Relaxed point defects in Hf2GeN (P63/mmc)

Each is one defect in a periodic cell, named by the atoms that it adds and removes. Nearby atoms may have rearranged, and its site needn't be the most stable one. Unless it was free, the lattice is the bulk crystal's, which may come from another functional.

One interstitial Cl atom (ClGe18Hf36N18), relaxed in r2SCAN with the lattice free:
73
Lattice="9.8405 0.0082 -0.0037 4.9131 -8.5262 -0.0037 0.0051 -0.0029 -13.26" pbc="T T T"
N 4.809 -2.891 -13.249
N 8.121 -2.893 -13.249
N 6.464 -0.026 -13.249
Hf 6.452 -7.619 -12.156
Hf 13.018 -7.624 -12.1
Hf 4.826 -4.776 -12.096
Hf 9.721 -7.593 -11.975
Hf 8.038 -4.805 -12.024
Hf 11.412 -4.793 -11.976
Hf 3.151 -1.937 -11.972
Hf 6.486 -1.949 -12.017
Hf 9.736 -1.865 -12.024
Ge 11.559 -6.975 -9.943
Ge 7.832 -6.874 -9.949
Ge 9.679 -5.278 -9.928
Ge 6.459 -3.855 -9.933
Ge 3.535 -3.837 -9.939
Ge 10.966 -3.05 -9.928
Ge 4.893 -1.029 -9.931
Ge 8.123 -0.973 -9.933
Ge 1.584 -0.66 -9.945
Cl 4.795 -6.662 -9.307
Hf 9.716 -7.581 -7.89
Hf 11.385 -4.777 -7.862
Hf 3.138 -1.938 -7.886
Hf 12.967 -7.642 -7.75
Hf 8.051 -4.788 -7.821
Hf 6.483 -1.947 -7.837
Hf 9.728 -1.884 -7.821
Hf 6.473 -7.631 -7.71
Hf 4.817 -4.723 -7.746
N 9.74 -5.72 -6.559
N 13.003 -5.711 -6.574
N 8.109 -2.886 -6.591
N 11.378 -2.881 -6.559
N 4.798 -2.833 -6.59
N 3.213 -0.059 -6.578
N 6.407 -0.045 -6.59
N 6.469 -5.7 -6.548
N 9.726 -0.058 -6.548
Hf 9.735 -3.825 -5.383
Hf 4.817 -0.985 -5.362
Hf 4.809 -6.67 -5.326
Hf 8.101 -6.672 -5.336
Hf 11.359 -6.675 -5.34
Hf 3.175 -3.814 -5.337
Hf 6.454 -3.807 -5.338
Hf 1.543 -0.994 -5.333
Hf 8.079 -0.992 -5.338
Ge 6.459 -7.623 -3.296
Ge 9.741 -7.626 -3.297
Ge 12.992 -7.62 -3.299
Ge 4.81 -4.755 -3.295
Ge 8.118 -4.753 -3.298
Ge 11.358 -4.761 -3.299
Ge 9.73 -1.96 -3.298
Ge 3.19 -1.938 -3.294
Ge 6.431 -1.917 -3.295
Hf 4.811 -6.671 -1.261
Hf 8.109 -6.665 -1.263
Hf 11.363 -6.672 -1.253
Hf 6.461 -3.808 -1.255
Hf 1.541 -1.004 -1.259
Hf 8.084 -0.997 -1.255
Hf 3.174 -3.819 -1.249
Hf 9.736 -3.825 -1.214
Hf 4.822 -0.988 -1.234
N 6.48 -5.697 -0.075
N 9.729 -0.069 -0.075
N 9.745 -5.714 -0.027
N 12.991 -5.704 -0.047
N 11.376 -2.889 -0.027
N 3.179 -0.04 -0.014
